Relaxed structures: Pm-3m RuAl(110) on Fm-3m Cu(100)

3 cells of RuAl(110) on 6 of Cu(100), with [1-11] along [011]; the film is strained by +3.8% and −2.2% in the plane and −0.5% along its normal. The learned potential PET-MAD placed the film on the substrate, for up to three pairs of terminations. DFT then relaxed up to 6 Å on each side of the interface, with the rest of the substrate held and the rest of the film rigid, and the same atoms of each slab alone.

The interface (18 Al, 42 Cu and 18 Ru atoms), relaxed in r2SCAN+rVV10:
78
Lattice="5.0479 0 0 0 7.5718 0 0 0 38.4" pbc="T T F"
Cu 0 2.523 7.7
Cu 2.524 2.523 7.7
Cu 0 5.047 7.7
Cu 2.524 5.047 7.7
Cu 0 7.57 7.7
Cu 2.524 7.57 7.7
Cu 1.261 1.261 9.418
Cu 3.785 1.261 9.418
Cu 1.261 3.784 9.418
Cu 3.785 3.784 9.418
Cu 1.261 6.308 9.418
Cu 3.785 6.308 9.418
Cu 0.001 0.001 11.196
Cu 2.525 0.001 11.196
Cu 0.001 2.525 11.196
Cu 2.525 2.525 11.196
Cu 0.001 5.049 11.196
Cu 2.525 5.049 11.196
Cu 1.262 1.262 12.949
Cu 3.786 1.262 12.949
Cu 1.262 3.786 12.949
Cu 3.786 3.786 12.949
Cu 1.262 6.31 12.949
Cu 3.786 6.31 12.949
Cu 2.543 0.005 14.721
Cu 2.523 2.524 14.725
Cu 5.047 2.523 14.716
Cu 2.505 5.043 14.721
Cu 5.034 5.048 14.729
Cu 0.014 7.57 14.729
Cu 1.318 1.267 16.5
Cu 3.846 1.274 16.503
Cu 1.2 3.772 16.502
Cu 3.728 3.779 16.5
Cu 1.268 6.314 16.491
Cu 3.781 6.303 16.49
Cu 2.718 0.033 18.258
Cu 2.522 2.521 18.348
Cu 5.046 2.523 18.268
Cu 2.329 5.008 18.258
Cu 4.846 5.066 18.304
Cu 0.201 7.551 18.304
Ru 4.095 1.247 20.275
Ru 0.947 3.796 20.275
Al 1.568 1.234 20.365
Al 3.475 3.809 20.365
Ru 2.519 6.307 20.363
Al 5.043 6.308 20.492
Ru 2.521 2.521 22.427
Al 5.045 2.521 22.396
Ru 0.836 0.01 22.461
Al 3.36 0.01 22.451
Al 1.68 5.033 22.452
Ru 4.205 5.032 22.461
Al 1.687 1.27 24.533
Ru 4.21 1.265 24.528
Ru 0.831 3.777 24.528
Al 3.354 3.773 24.533
Ru 2.521 6.307 24.532
Al 5.044 6.307 24.539
Ru 2.521 2.521 26.63
Al 5.043 2.521 26.616
Al 1.678 5.045 26.616
Ru 4.203 5.045 26.63
Ru 0.838 7.569 26.63
Al 3.361 7.569 26.616
Al 1.68 1.259 28.721
Ru 4.204 1.259 28.689
Ru 0.839 3.784 28.689
Al 3.362 3.783 28.721
Ru 2.521 6.307 28.689
Al 5.045 6.307 28.721
Al 3.363 0 30.742
Al 5.046 2.524 30.742
Al 1.681 5.048 30.742
Ru 0.841 0.001 30.776
Ru 2.523 2.525 30.776
Ru 4.206 5.049 30.776

The strained slab of Pm-3m RuAl(110) alone (18 Al and 18 Ru atoms), relaxed in r2SCAN+rVV10:
36
Lattice="5.0479 0 0 0 7.5718 0 0 0 24" pbc="T T F"
Al 1.678 1.254 6.818
Ru 4.202 1.254 6.786
Ru 0.837 3.778 6.786
Al 3.361 3.778 6.818
Ru 2.519 6.302 6.786
Al 5.043 6.302 6.818
Ru 2.519 2.516 8.889
Al 5.043 2.516 8.854
Al 1.678 5.039 8.853
Ru 4.202 5.04 8.889
Ru 0.837 7.563 8.889
Al 3.361 7.564 8.854
Ru 4.202 1.254 10.947
Ru 0.836 3.778 10.947
Ru 2.519 6.302 10.947
Al 1.678 1.254 10.961
Al 3.36 3.778 10.962
Al 5.043 6.302 10.962
Ru 2.519 2.515 13.049
Al 5.042 2.515 13.035
Al 1.677 5.039 13.035
Ru 4.202 5.039 13.049
Ru 0.837 7.563 13.049
Al 3.359 7.563 13.035
Al 1.679 1.253 15.14
Ru 4.202 1.254 15.107
Ru 0.837 3.778 15.107
Al 3.361 3.777 15.14
Ru 2.52 6.301 15.107
Al 5.044 6.301 15.14
Ru 2.522 2.519 17.195
Al 5.045 2.518 17.161
Al 1.679 5.042 17.161
Ru 4.205 5.043 17.195
Ru 0.84 7.567 17.195
Al 3.362 7.566 17.161
